Relaxed structures: amorphous SiO2/HfO2 with an oxide layer of 75% Sr and 25% Na

Each slab has the added oxide between SiO2 below and HfO2 above. Learned potentials melted, quenched and relaxed it. DFT then relaxed only its middle, for up to 12 steps.

A slab (Hf24Na2O103Si24Sr6), relaxed in r2SCAN:
159
Lattice="10.5 0 0 0 10.5 0 0 0 29" pbc="T T F"
O 6.931 1.698 5.203
O 6.355 4.455 5.433
O 7.755 9.486 5.427
O 8.863 3.273 5.552
O 6.727 7.056 5.702
Si 7.271 3.165 5.847
O 9.401 7.14 5.79
Si 6.895 0.259 6.005
O 0.881 2.665 6.04
O 5.298 10.439 6.007
O 4.234 6.1 6.117
Si 8.002 7.991 6.089
Si 5.842 5.8 6.248
O 1.516 6.285 6.256
O 3.029 1.208 6.625
O 3.01 3.944 6.647
Si 10.006 3.238 6.689
Si 2.876 5.554 6.841
Si 10.464 6.344 6.796
Si 2.219 2.569 6.959
O 10.113 4.796 7.135
Si 4.367 0.51 7.21
O 7.133 3.147 7.46
O 7.339 0.576 7.563
O 8.03 8.326 7.674
O 6.109 5.636 7.835
O 9.803 2.257 8.008
O 5.075 1.674 8.113
O 10.271 7.116 8.22
O 4.183 9.731 8.173
Si 6.678 1.872 8.33
O 2.779 5.827 8.441
O 1.797 2.549 8.539
Si 8.895 7.682 8.879
Si 0.339 1.931 9.217
Si 6.413 6.421 9.214
O 5.893 7.967 9.163
O 8 6.449 9.426
Si 4.594 8.853 9.469
O 0.835 0.543 9.735
O 7.088 1.898 9.857
Si 2.631 6.426 9.944
O 3.511 7.8 10.023
O 9.466 8.405 10.224
O 5.772 5.642 10.437
O 10.278 2.846 10.462
Sr 2.906 1.359 10.629
O 1.252 6.971 10.587
O 4.748 10.06 10.559
O 3.243 5.149 10.792
O 5.378 3.264 11.299
Si 0.07 7.872 11.334
Si 6.677 2.251 11.376
Si 4.756 4.829 11.383
Si 9.725 2.726 11.99
O 8.031 2.839 12.069
Si 5.275 10.077 12.142
O 6.207 0.928 12.181
O 0.597 9.192 12.155
O 9.917 6.777 12.34
O 5.86 8.682 12.514
O 10.21 1.302 12.606
O 10.244 4.054 12.737
O 2.869 2.173 12.844
O 4.709 5.252 12.888
O 3.912 10.311 13.012
Si 0.218 10.372 13.305
Si 10.232 5.569 13.436
Na 2.744 4.181 13.679
Sr 3.875 7.532 13.777
Si 3.076 0.979 13.874
O 1.638 0.199 14.116
O 1.19 5.756 14.101
Sr 6.639 4.49 14.182
O 9.664 9.813 14.338
O 8.907 5.554 14.388
Sr 7.367 8.851 14.409
O 5.735 6.836 14.898
O 3.871 1.384 15.247
O 6.052 10.415 15.524
O 3.53 4.982 15.667
O 6.25 2.647 15.811
Si 5.415 1.253 16.04
O 0.059 6.9 16.236
Hf 1.716 5.752 16.319
Hf 8.751 6.107 16.434
O 3.291 7.547 16.428
O 6.808 5.14 16.514
Hf 4.941 6.113 16.525
O 7.89 7.966 16.497
Sr 10.427 9.268 16.71
O 1.082 3.959 16.89
Na 3.155 2.83 16.991
O 8.914 4.192 17.324
O 5.146 1.435 17.681
Hf 6.975 3.492 17.748
O 1.402 1.449 17.935
O 8.473 1.88 18.085
Hf 10.355 2.815 18.071
O 4.9 4.589 18.227
O 2.029 6.229 18.207
O 5.396 7.317 18.18
O 8.695 6.643 18.359
Hf 3.073 7.942 18.498
Hf 7.43 8.242 18.468
O 1.476 9.155 18.574
O 9.005 9.503 18.619
O 3.724 9.766 19.396
O 6.638 9.879 19.375
O 7.164 4.532 19.488
Hf 1.818 0.387 19.566
Hf 5.119 0.69 19.625
O 10.47 3.973 19.629
Hf 8.449 0.582 19.671
Hf 5.517 5.849 19.712
Sr 2.28 4.584 19.856
Hf 9.135 5.461 19.862
O 10.402 1.295 20.046
O 3.362 1.779 20.141
O 3.671 6.802 20.148
O 6.828 1.781 20.2
O 7.03 7.096 20.211
O 10.41 6.806 20.328
O 1.702 0.461 21.842
O 5.204 0.462 21.841
O 8.7 0.456 21.839
O 1.696 5.71 21.84
O 5.202 5.712 21.837
O 8.705 5.705 21.837
O 1.702 2.987 22.03
O 5.202 2.988 22.028
O 8.701 2.982 22.034
O 1.702 8.236 22.031
O 5.201 8.238 22.029
O 8.703 8.233 22.03
Hf 3.451 1.871 22.323
Hf 6.95 1.868 22.324
Hf 10.452 1.868 22.322
Hf 3.45 7.122 22.32
Hf 6.951 7.12 22.318
Hf 10.451 7.116 22.323
Hf 1.701 4.454 23.421
Hf 5.202 4.455 23.419
Hf 8.702 4.453 23.422
Hf 1.702 9.703 23.423
Hf 5.203 9.705 23.422
Hf 8.702 9.702 23.422
O 3.452 0.496 23.793
O 6.952 0.495 23.798
O 10.45 0.493 23.794
O 3.452 3.305 23.848
O 6.949 3.306 23.848
O 10.453 3.303 23.848
O 3.45 5.746 23.789
O 6.951 5.747 23.79
O 10.449 5.744 23.798
O 3.453 8.554 23.849
O 6.951 8.554 23.845
O 10.452 8.553 23.85

A slab (Hf24Na2O103Si24Sr6), relaxed in r2SCAN:
159
Lattice="10.5 0 0 0 10.5 0 0 0 29" pbc="T T F"
O 0.493 5.216 5.217
O 2.573 7.153 5.404
O 10.473 7.84 5.66
O 10.097 2.412 5.82
Si 1.056 6.641 5.842
O 5.292 7.533 5.924
O 3.752 9.564 5.957
O 7.954 8.522 6.07
Si 0.107 3.94 6.209
O 7.368 5.939 6.284
Si 3.743 7.962 6.257
O 5.491 1.182 6.423
Si 6.806 7.455 6.54
O 10.063 10.273 6.547
Si 9.496 8.738 6.612
O 2.925 1.389 6.696
Si 4.159 0.345 6.849
Si 9.605 1.288 6.928
O 1.523 3.655 6.913
O 8.011 1.134 6.957
O 6.892 3.44 7.077
O 9.396 4.462 7.146
Si 7.82 4.749 7.31
Si 6.64 1.864 7.354
O 1.114 6.364 7.434
Si 2.595 2.684 7.586
O 3.295 7.754 7.821
O 3.906 3.559 7.905
O 6.683 7.696 8.152
O 9.544 8.254 8.173
O 10.08 1.79 8.422
O 5.128 5.672 8.373
O 4.412 10.347 8.385
Si 2.109 6.927 8.566
O 7.615 5.301 8.828
O 6.284 1.548 8.919
O 2.072 2.208 9.022
Si 4.027 4.717 9.026
Si 6.416 6.373 9.036
O 0.807 10.213 9.149
O 2.654 5.568 9.182
Si 0.776 1.321 9.395
Si 0.017 8.821 9.431
Si 5.191 0.526 9.634
O 1.184 7.69 9.634
O 4.246 1.369 10.521
O 5.975 9.887 10.545
O 4.162 4.388 10.632
O 6.32 6.622 10.604
O 0.307 1.756 10.878
O 9.817 8.856 10.892
O 1.589 4.013 11.457
Sr 0.091 6.145 11.62
Si 3.005 4.886 11.831
O 1.471 9.777 11.939
O 2.547 6.391 11.96
Si 1.122 2.579 12.104
Si 5.652 9.631 12.135
Sr 8.62 1.579 12.233
Si 6.847 6.75 12.156
Sr 4.91 2.566 12.299
O 2.461 1.684 12.391
O 8.407 6.832 12.414
Si 10.498 9.205 12.435
O 4.054 9.84 12.415
O 6.054 8.133 12.617
Si 2.635 0.086 12.726
O 6.385 5.356 12.916
O 6.457 0.296 12.966
O 0.035 2.693 13.238
O 3.555 4.232 13.166
O 9.6 10.241 13.235
O 0.275 7.863 13.281
O 6.939 2.862 13.659
Si 6.855 4.43 14.201
Sr 2.603 7.695 14.212
O 2.378 10.447 14.273
Hf 6.374 1.03 14.938
O 4.537 1.447 14.927
O 8.272 4.793 14.922
Sr 8.933 7.32 15.014
Na 0.293 0.72 15.136
O 5.674 4.591 15.311
Sr 3.332 3.711 15.443
O 6.404 7.167 15.54
O 1.991 5.811 15.595
O 4.3 8.95 15.692
O 6.782 9.764 15.852
Hf 3.115 0.133 16.215
O 7.364 2.217 16.246
Si 5.775 8.523 16.203
O 1.474 9.356 16.193
O 2.099 1.888 16.514
Hf 8.585 3.883 16.846
Hf 5.757 5.735 17
O 0.026 4.051 17.156
O 10.476 7.295 17.291
Hf 1.496 5.947 17.423
O 4.834 0.793 17.536
O 7.626 5.419 17.601
O 10.411 0.697 17.726
O 3.805 5.862 17.699
O 5.547 7.836 17.719
O 5.275 3.769 17.799
Hf 0.852 9.018 18.038
Hf 6.474 1.935 18.178
Hf 1.094 2.502 18.196
O 2.605 10.127 18.304
O 8.191 2.93 18.579
O 1.991 4.405 18.692
O 2.171 7.54 18.725
O 7.398 0.357 18.856
Hf 4.127 7.498 19.241
O 2.793 2.222 19.285
Hf 3.919 4.033 19.279
Hf 3.961 0.55 19.383
Hf 9.257 0.667 19.387
Na 7.744 4.796 19.84
O 10.315 9.477 19.774
O 10.49 2.229 19.879
O 5.261 2.275 19.86
O 5.053 5.783 19.876
O 4.834 9.273 19.886
O 3.878 0.566 21.513
O 9.128 0.563 21.509
O 3.878 4.069 21.516
O 9.129 4.064 21.505
O 3.877 7.565 21.516
O 9.127 7.563 21.506
O 1.158 0.562 21.713
O 6.407 0.562 21.7
O 1.159 4.061 21.71
O 6.408 4.062 21.701
O 1.158 7.564 21.711
O 6.404 7.56 21.708
Hf 0.045 2.312 21.995
Hf 5.293 2.311 21.991
Hf 0.045 5.812 21.991
Hf 5.29 5.81 21.999
Hf 0.044 9.311 21.994
Hf 5.293 9.312 21.993
Hf 2.632 0.562 23.101
Hf 7.878 0.56 23.092
Hf 2.63 4.062 23.102
Hf 7.881 4.059 23.09
Hf 2.63 7.562 23.103
Hf 7.881 7.558 23.092
O 1.485 2.312 23.527
O 3.928 2.315 23.468
O 6.734 2.309 23.514
O 9.176 2.314 23.465
O 1.484 5.813 23.522
O 3.927 5.813 23.477
O 6.735 5.808 23.52
O 9.176 5.809 23.463
O 1.486 9.313 23.526
O 3.929 9.315 23.472
O 6.736 9.313 23.515
O 9.177 9.308 23.466

A slab (Hf24Na2O103Si24Sr6), relaxed in r2SCAN:
159
Lattice="10.5 0 0 0 10.5 0 0 0 29" pbc="T T F"
O 1.396 0.926 5.293
O 4.021 1.155 5.335
O 2.792 8.955 5.34
O 6.609 2.054 5.489
O 0.823 3.657 5.599
O 9.337 1.757 5.741
Si 2.76 0.124 5.754
O 4.261 6.503 5.79
O 4.731 3.863 5.864
Si 0.438 2.083 5.983
Si 5.057 2.26 6.021
O 1.676 6.366 6.188
Si 2.963 7.455 6.171
O 9.622 5.495 6.4
Si 7.914 2.068 6.494
Si 0.707 5.04 6.537
Si 5.08 5.308 6.588
O 6.716 5.609 6.601
Na 8.55 9.374 6.917
O 8.079 3.522 7.198
Si 8.201 5.135 7.17
O 2.84 0.066 7.373
O 0.047 8.944 7.541
O 0.707 1.94 7.565
O 5.08 1.998 7.634
O 3.342 8.028 7.648
O 7.493 1.018 7.684
O 5.368 9.921 7.947
O 1.086 4.467 8.049
O 4.499 5.243 8.118
Si 3.788 9.513 8.141
Si 6.01 0.874 8.363
O 8.447 5.785 8.627
Si 0.792 3.009 8.768
Si 10.384 8.935 9.091
O 6.238 7.076 9.263
O 8.804 8.283 9.401
O 9.871 2.637 9.541
Si 4.937 6.102 9.485
Si 7.885 6.957 9.609
O 1.998 2.729 9.729
O 3.433 9.43 9.729
O 10.4 10.412 9.805
O 5.979 1.031 9.945
O 1.084 8.048 9.88
O 3.562 6.813 10.085
Si 2.621 8.168 10.383
Si 9.865 1.29 10.478
O 5.277 5.004 10.638
O 8.357 0.903 10.934
Sr 2.741 4.336 11.088
O 7.968 6.504 11.127
Si 6.87 1.401 11.29
O 6.866 3.03 11.383
O 0.178 1.686 11.812
Si 5.827 4.13 11.947
O 2.631 8.401 11.995
O 6.337 0.716 12.617
O 4.538 3.511 12.662
Si 7.968 6.193 12.718
O 6.703 5.1 12.95
O 0.553 9.833 12.859
O 1.551 4.879 12.951
O 9.367 5.42 13.009
Si 1.553 8.621 13.236
Na 8.272 9.633 13.201
Sr 3.973 0.516 13.252
Si 0.376 0.971 13.251
O 0.639 7.322 13.48
Si 0.369 5.71 13.589
O 7.63 7.412 13.663
O 1.77 1.446 13.926
O 9.589 0.974 14.224
O 2.445 9.086 14.514
Sr 3.189 4.035 14.826
Sr 7.253 2.255 15.146
O 0.304 5.322 15.165
O 3.543 6.369 15.189
Sr 6.038 6.376 15.291
O 5.031 0.93 15.384
O 5.074 8.722 15.78
Sr 0.873 0.207 16.048
O 5.551 4.045 15.953
Hf 3.137 7.926 16.188
O 9.328 3.283 16.325
Si 0.125 4.283 16.367
Si 5.147 10.244 16.423
O 1.502 3.441 16.568
O 1.42 8.39 17.129
O 6.503 10.2 17.339
O 9.7 9.744 17.503
O 3.97 9.984 17.583
O 7.063 2.433 17.673
O 10.234 5.185 17.661
Hf 5.529 3.699 17.923
O 3.606 4.635 17.931
O 4.056 7.248 17.93
O 1.647 1.049 18.13
O 7.23 5.088 18.108
Hf 8.703 3.422 18.3
O 4.18 2.126 18.478
Hf 2.322 3.104 18.48
Hf 5.456 8.55 18.595
Hf 8.212 10.205 18.559
O 7.425 8.203 18.684
Hf 0.497 8.453 18.907
O 0.264 3.177 19.041
O 8.926 1.545 19.145
O 1.722 6.904 19.435
Hf 3.46 0.509 19.506
Hf 3.784 5.902 19.544
O 9.559 7.034 19.471
Hf 0.313 5.405 19.613
Hf 7.534 6.33 19.664
Hf 0.376 1.163 19.764
O 5.33 4.481 19.928
O 5.561 7.042 19.929
O 2.181 4.527 20.046
O 1.818 9.73 19.97
O 9.505 9.687 20.03
O 5.174 9.868 20.001
O 8.873 4.598 20.066
O 2.195 1.931 20.295
O 0.271 0.461 21.71
O 3.781 0.461 21.712
O 7.271 0.461 21.713
O 0.275 5.712 21.709
O 3.779 5.71 21.711
O 7.273 5.711 21.711
O 0.275 3.181 21.899
O 3.777 3.18 21.901
O 7.28 3.181 21.903
O 0.271 8.432 21.913
O 3.775 8.431 21.91
O 7.269 8.43 21.912
Hf 2.027 4.295 22.188
Hf 5.528 4.298 22.188
Hf 9.027 4.296 22.189
Hf 2.023 9.543 22.194
Hf 5.523 9.548 22.199
Hf 9.02 9.544 22.196
Hf 0.274 1.708 23.293
Hf 3.775 1.709 23.294
Hf 7.275 1.71 23.297
Hf 0.272 6.955 23.299
Hf 3.774 6.956 23.299
Hf 7.27 6.955 23.3
O 2.023 0.409 23.666
O 5.524 0.413 23.675
O 9.021 0.41 23.669
O 2.024 2.851 23.712
O 5.526 2.855 23.714
O 9.028 2.853 23.718
O 2.023 5.656 23.666
O 5.524 5.658 23.669
O 9.024 5.658 23.668
O 2.023 8.099 23.722
O 5.52 8.102 23.728
O 9.019 8.099 23.724

A slab (Hf24Na2O103Si24Sr6), relaxed in r2SCAN:
159
Lattice="10.5 0 0 0 10.5 0 0 0 29" pbc="T T F"
O 1.267 0.123 5.287
O 0.49 7.967 5.392
O 6.557 0.323 5.482
O 2.345 2.781 5.459
O 9.202 10.196 5.528
O 3.813 0.568 5.599
O 9.549 5.747 5.78
Si 2.338 1.19 5.917
O 1.743 5.409 5.945
O 5.148 8.707 5.888
Si 0.176 9.542 5.86
O 7.135 4.186 6.106
Si 5.132 10.328 6.145
O 4.388 4.452 6.173
Si 0.481 6.482 6.178
O 7.004 6.656 6.201
Si 2.765 4.144 6.315
Si 7.849 10.387 6.413
Si 8.097 5.47 6.481
Si 6.256 7.944 6.82
Si 5.749 4.013 6.996
O 7.51 8.94 7.084
O 1.971 1.234 7.5
O 5.652 2.505 7.55
O 0.181 9.492 7.474
O 7.8 0.941 7.674
O 5.297 0.058 7.77
O 0.517 6.892 7.752
O 2.685 3.723 7.885
O 8.501 5.274 8.056
O 5.387 7.601 8.15
Si 6.307 1.23 8.322
O 5.978 4.854 8.386
Si 0.326 8.301 8.542
Si 2.272 2.344 8.63
Si 7.35 5.141 9.211
O 3.557 2.08 9.573
O 0.967 2.431 9.572
Si 5.618 7.485 9.762
O 6.361 1.005 9.922
O 7.903 3.874 10.023
O 7.01 6.565 9.981
O 0.551 8.484 10.027
O 5.709 9.009 10.309
O 4.367 6.752 10.452
Na 2.388 9.33 11.033
Si 5.786 10.46 11.083
Si 3.796 2.204 11.185
Si 0.762 2.309 11.192
O 4.333 0.669 11.491
Si 8.364 3.325 11.507
O 0.412 0.755 11.554
O 4.925 3.296 11.618
O 10.055 3.354 11.581
O 2.304 2.497 11.828
Si 3.862 6.453 12.018
O 7.886 1.958 12.074
O 2.607 5.584 12.263
O 7.47 4.478 12.381
O 6.473 10.07 12.479
O 3.672 8.017 12.567
Si 5.825 4.201 12.697
O 5.238 5.748 12.725
Si 0.312 10.466 13.003
O 9.919 9.152 13.149
O 1.9 9.879 13.25
Sr 8.441 7.396 13.256
Si 3.117 8.898 13.859
Si 6.04 9.688 14.071
O 10.41 1.021 14.162
O 5.766 3.563 14.151
O 4.385 9.885 14.174
O 6.449 8.16 14.321
Sr 8.013 2.172 14.444
Na 1.974 5.766 14.426
O 10.332 5.171 14.725
O 6.596 0.381 14.994
O 2.584 7.983 15.051
Sr 4.428 1.791 15.245
Sr 0.967 2.747 15.481
Sr 5.67 5.831 15.481
Sr 0.558 9.363 15.65
O 3.071 4.013 15.81
O 8.059 4.368 15.848
Si 9.269 5.502 15.85
O 8.697 7.051 15.827
O 2.339 0.679 16.014
O 9.71 5.341 17.426
O 9.383 2.211 17.516
O 4.309 6.041 17.513
O 9.389 9.453 17.521
O 4.134 2.198 17.619
O 6.866 2.261 17.683
O 1.764 5.88 17.738
O 7.016 5.873 17.732
O 4.084 9.309 17.686
O 6.89 9.342 17.73
O 1.587 2.523 17.783
Hf 2.982 4.117 17.779
Hf 8.109 7.703 17.845
O 1.571 9.172 17.784
Hf 2.855 0.531 17.924
Hf 8.141 3.937 17.987
Hf 8.143 0.564 18.089
Hf 2.972 7.582 18.094
O 9.628 7.475 19.145
Hf 0.245 2.332 19.239
Hf 5.452 2.301 19.203
Hf 0.363 5.72 19.2
Hf 5.573 5.86 19.203
Hf 0.215 9.29 19.241
Hf 5.464 9.342 19.231
O 4.427 4.122 19.258
O 4.373 0.565 19.495
O 9.566 0.555 19.501
O 9.574 4.013 19.46
O 1.581 0.555 19.605
O 6.893 4.061 19.637
O 4.36 7.566 19.553
O 6.918 7.599 19.63
O 6.891 0.573 19.68
O 1.637 4.114 19.693
O 1.624 7.543 19.709
O 0.488 2.318 21.34
O 5.734 2.324 21.346
O 0.48 5.822 21.344
O 5.732 5.818 21.331
O 0.481 9.312 21.346
O 5.734 9.313 21.339
O 3.012 2.316 21.539
O 8.261 2.32 21.534
O 3.006 5.817 21.532
O 8.259 5.82 21.543
O 3.009 9.316 21.534
O 8.26 9.321 21.547
Hf 1.897 0.566 21.825
Hf 7.148 0.57 21.829
Hf 1.896 4.067 21.823
Hf 7.145 4.07 21.824
Hf 1.891 7.567 21.828
Hf 7.147 7.569 21.824
Hf 4.48 2.317 22.928
Hf 9.732 2.32 22.923
Hf 4.482 5.817 22.916
Hf 9.73 5.819 22.931
Hf 4.48 9.314 22.921
Hf 9.732 9.318 22.933
O 0.525 0.569 23.296
O 5.774 0.567 23.297
O 0.525 4.071 23.296
O 3.334 4.069 23.349
O 5.774 4.074 23.296
O 0.524 7.569 23.306
O 3.333 7.567 23.348
O 5.773 7.564 23.292
O 3.334 0.565 23.352
O 8.585 0.576 23.358
O 8.583 4.068 23.353
O 8.582 7.57 23.358

A slab (Hf24Na2O103Si24Sr6), relaxed in r2SCAN:
159
Lattice="10.5 0 0 0 10.5 0 0 0 29" pbc="T T F"
O 7.506 3.908 5.113
O 5.923 6.235 5.303
O 10.264 2.8 5.391
Si 8.931 3.667 5.9
O 4.933 3.802 5.947
Si 6.281 4.722 5.875
O 3.517 6.931 5.932
O 5.306 8.948 5.945
O 1.143 0.468 6.021
O 2.437 2.69 6.027
O 4.754 1.205 6.239
O 9.44 5.187 6.209
Si 5.055 7.336 6.169
Si 0.943 2.064 6.306
O 1.452 8.335 6.427
Si 3.985 2.627 6.576
O 1.377 5.684 6.752
Si 2.263 7.018 6.935
Si 4.836 10.209 6.904
Si 1.723 9.815 7.006
O 8.547 2.899 7.282
O 3.308 9.922 7.331
O 6.855 5.044 7.364
Si 10.419 5.594 7.431
O 5.298 7.05 7.756
O 0.447 2.175 7.876
O 3.798 2.827 8.18
O 10.167 6.987 8.207
O 5.816 10.239 8.209
Si 6.586 6.3 8.348
O 7.691 7.498 8.413
O 1.031 9.946 8.428
Si 9.658 3 8.461
O 2.628 7.058 8.516
O 10.247 4.505 8.613
Si 9.075 7.541 9.252
Si 3.998 2.511 9.776
O 4.196 8.839 9.843
O 9.569 8.965 9.804
Si 5.259 10.13 9.773
O 9.157 2.571 9.898
O 6.327 5.693 9.862
Si 2.949 7.792 9.929
Si 0.53 9.678 9.892
O 4.272 0.904 10.043
O 5.432 3.225 10.148
O 8.819 6.57 10.529
O 1.674 8.693 10.538
O 0.495 0.55 10.724
O 2.829 3.026 10.678
O 6.289 9.802 10.931
Si 6.106 4.416 10.965
O 3.34 6.763 11.051
Si 9.03 3.235 11.363
O 7.552 3.833 11.479
Sr 5.656 7.499 11.614
O 10.038 4.53 11.687
Si 9.427 6.044 11.928
Sr 2.486 4.808 12.059
Si 0.059 0.845 12.281
O 5.351 5.002 12.254
O 9.39 2.007 12.356
O 0.032 7.154 12.388
O 9.874 9.873 12.612
Sr 2.878 9.907 12.652
O 8.275 5.957 13.076
O 1.317 1.18 13.162
Si 10.302 8.491 13.377
Na 7.618 10.172 13.354
O 4.497 8.265 13.52
O 8.901 8.167 14.136
O 1.155 8.739 14.178
O 2.331 4.693 14.471
Si 8.663 6.593 14.584
Sr 5.548 5.242 14.841
Na 1.112 2.448 15.012
O 10.078 5.984 15.028
Si 4.703 8.915 14.977
O 6.04 9.789 15.047
O 8.588 0.607 15.24
O 3.35 9.77 15.357
O 7.41 6.526 15.529
Hf 1.311 5.465 15.866
O 4.856 7.654 16.073
O 0.6 0.686 16.235
Hf 1.51 9.368 16.225
Sr 6.547 1.316 16.258
Si 9.575 0.096 16.372
O 6.581 3.721 16.452
O 9.97 8.996 16.452
O 1.968 7.312 16.647
O 0.561 3.973 16.874
Sr 7.301 8.568 16.992
O 3.126 4.991 17.213
Hf 3.736 6.875 17.485
O 8.693 0.239 17.784
O 5.735 10.372 17.989
O 5.478 5.743 18.109
O 8.886 5.323 18.183
O 1.951 9.729 18.236
Hf 7.096 4.214 18.264
O 3.579 1.762 18.569
Hf 10.405 3.786 18.718
O 0.189 1.78 18.85
Hf 3.77 3.837 18.783
O 8.481 2.833 19.007
O 5.693 2.894 19.043
O 3.727 7.671 19.309
O 7.314 7.696 19.373
Hf 5.284 0.85 19.52
O 1.927 3.378 19.454
O 0.2 7.672 19.505
Hf 8.973 0.936 19.625
Hf 1.951 1.294 19.638
Hf 9.055 6.568 19.769
Hf 5.653 6.699 19.902
Hf 1.82 8.662 19.868
O 4.033 5.107 20.248
O 7.13 5.282 20.238
O 7.185 0.257 20.267
O 10.421 5.07 20.264
O 0.393 10.307 20.316
O 3.527 10.385 20.313
O 1.954 1.257 21.908
O 5.455 1.261 21.908
O 8.956 1.256 21.909
O 1.953 6.505 21.892
O 5.451 6.509 21.891
O 8.957 6.505 21.895
O 1.954 3.975 22.092
O 5.456 3.98 22.095
O 8.958 3.975 22.09
O 1.954 9.23 22.099
O 5.456 9.234 22.102
O 8.954 9.23 22.099
Hf 0.207 5.092 22.373
Hf 3.704 5.091 22.373
Hf 7.208 5.091 22.371
Hf 0.205 10.344 22.39
Hf 3.705 10.344 22.39
Hf 7.206 10.345 22.392
Hf 1.955 2.507 23.49
Hf 5.456 2.509 23.489
Hf 8.957 2.509 23.489
Hf 1.954 7.751 23.481
Hf 5.454 7.752 23.481
Hf 8.954 7.753 23.482
O 3.703 6.454 23.849
O 7.203 6.457 23.845
O 0.208 1.21 23.866
O 3.706 1.21 23.865
O 7.206 1.212 23.867
O 0.205 3.654 23.908
O 3.704 3.652 23.906
O 7.208 3.654 23.904
O 0.208 6.456 23.85
O 0.203 8.897 23.912
O 3.703 8.896 23.91
O 7.205 8.898 23.914

A slab (Hf24Na2O103Si24Sr6), relaxed in r2SCAN:
159
Lattice="10.5 0 0 0 10.5 0 0 0 29" pbc="T T F"
O 0.204 5.249 5.332
O 2.096 7.242 5.465
O 9.776 2.42 5.587
O 7.091 1.838 5.733
O 10 7.893 5.688
O 7.37 8.236 5.67
O 4.869 7.239 5.801
O 8.949 10.359 5.796
Si 0.604 6.722 5.953
Si 8.625 1.405 6.219
Si 10.411 3.842 6.169
O 4.255 3.054 6.337
Si 3.409 7.758 6.31
Si 8.78 8.806 6.269
O 3.461 9.398 6.335
Si 6.324 7.329 6.523
Si 5.748 2.313 6.62
O 7.015 5.874 6.712
O 1.421 3.504 6.752
O 5.224 0.851 7.141
O 9.135 4.276 7.082
O 2.651 1.291 7.328
Si 2.862 2.906 7.259
Si 3.783 0.12 7.366
O 6.499 3.457 7.492
Si 7.624 4.631 7.536
O 0.657 6.54 7.57
O 3.221 7.095 7.788
O 8.755 1.414 7.862
O 8.639 8.682 7.918
O 6.136 8.044 7.987
Si 1.826 6.92 8.612
O 0.804 0.178 8.707
O 3.176 3.6 8.717
O 3.758 9.966 8.827
Si 10.189 1.36 8.905
Si 7.291 8.768 8.877
O 7.843 4.937 9.1
O 7.026 10.352 9.125
O 0.528 2.807 9.164
O 1.627 8.28 9.443
O 1.659 5.523 9.459
Si 1.78 3.878 9.606
Si 2.086 9.902 9.568
O 7.135 2.45 10.024
Si 7.629 0.908 10.224
O 9.302 0.979 10.234
O 7.563 7.927 10.191
Si 7.437 4 10.402
Na 5.454 7.013 10.481
O 6.173 4.72 11.082
Sr 9.435 6.649 11.129
O 1.96 10.35 11.063
O 1.937 3.723 11.195
O 8.748 4.166 11.373
O 7.301 0.452 11.714
O 4.01 5.234 11.887
O 1.434 6.244 12.029
Si 2.436 4.969 12.194
O 5.506 9.181 12.419
Sr 10.454 0.633 12.589
Si 5.593 5.056 12.654
O 9.956 8.315 12.845
O 5.941 6.661 12.903
Si 6.587 10.263 13.007
Si 8.669 3.896 13.062
O 3.504 7.702 13.132
O 7.105 4.344 13.347
Hf 1.561 7.954 13.261
Si 5.047 7.957 13.404
O 8.992 2.401 13.456
O 9.722 5.006 13.638
O 2.277 4.324 13.683
O 7.759 9.405 13.736
Na 3.576 0.616 13.906
O 1.599 9.849 13.875
O 5.881 0.779 13.989
O 4.903 4.523 14.076
Si 9.076 8.605 14.217
Si 3.452 4.24 14.819
O 5.369 8.294 14.933
O 1.046 7.285 14.999
O 8.719 7.26 15.058
Sr 6.229 2.753 15.197
O 9.835 9.664 15.173
O 3.624 2.764 15.402
Hf 10.002 5.726 15.503
O 3.3 5.458 15.84
O 3.217 10.092 15.925
Hf 1.311 9.579 15.98
Sr 6.535 6.405 16.057
O 8.528 4.633 16.202
Hf 4.835 9.233 16.758
Sr 8.501 0.152 16.927
O 0.755 5.256 17.114
O 0.809 0.545 17.205
O 6.807 8.706 17.293
O 6.834 1.81 17.375
Hf 2.573 6.418 17.421
Sr 2.924 1.865 17.523
O 6.142 4.537 17.485
O 4.187 7.592 17.452
O 1.398 8.205 17.458
Hf 7.985 3.589 17.972
O 4.621 0.198 18.082
O 9.382 2.152 18.098
O 9.197 7.497 18.476
O 3.366 5.194 18.691
O 9.123 4.751 19.044
Hf 5.846 1.318 19.14
O 4.426 2.767 19.139
Hf 0.49 4.725 19.149
Hf 7.484 8.222 19.116
O 9.419 9.953 19.119
Hf 0.143 1.066 19.198
Hf 5.175 4.613 19.227
Hf 0.33 8.39 19.192
O 1.279 2.891 19.517
O 6.613 6.508 19.616
O 1.313 6.557 19.579
O 6.894 3.136 19.695
O 1.483 10.061 19.69
O 6.834 10.088 19.716
O 0.254 1.267 21.321
O 5.503 1.266 21.322
O 0.254 4.765 21.318
O 5.503 4.766 21.323
O 0.253 8.271 21.32
O 5.503 8.265 21.32
O 2.782 1.27 21.515
O 8.032 1.263 21.52
O 2.782 4.769 21.517
O 8.03 4.762 21.517
O 2.781 8.271 21.512
O 8.031 8.267 21.518
Hf 1.668 3.019 21.803
Hf 6.916 3.013 21.807
Hf 1.667 6.521 21.8
Hf 6.917 6.515 21.805
Hf 1.664 10.02 21.801
Hf 6.917 10.016 21.806
Hf 4.251 1.267 22.907
Hf 9.504 1.265 22.909
Hf 4.253 4.768 22.908
Hf 9.504 4.764 22.904
Hf 4.251 8.269 22.904
Hf 9.504 8.268 22.906
O 0.299 3.019 23.276
O 3.106 3.02 23.332
O 5.548 3.016 23.28
O 8.357 3.016 23.334
O 0.3 6.52 23.274
O 3.107 6.521 23.327
O 5.55 6.52 23.28
O 8.359 6.514 23.329
O 0.295 10.02 23.276
O 3.1 10.02 23.331
O 5.542 10.016 23.274
O 8.352 10.016 23.339
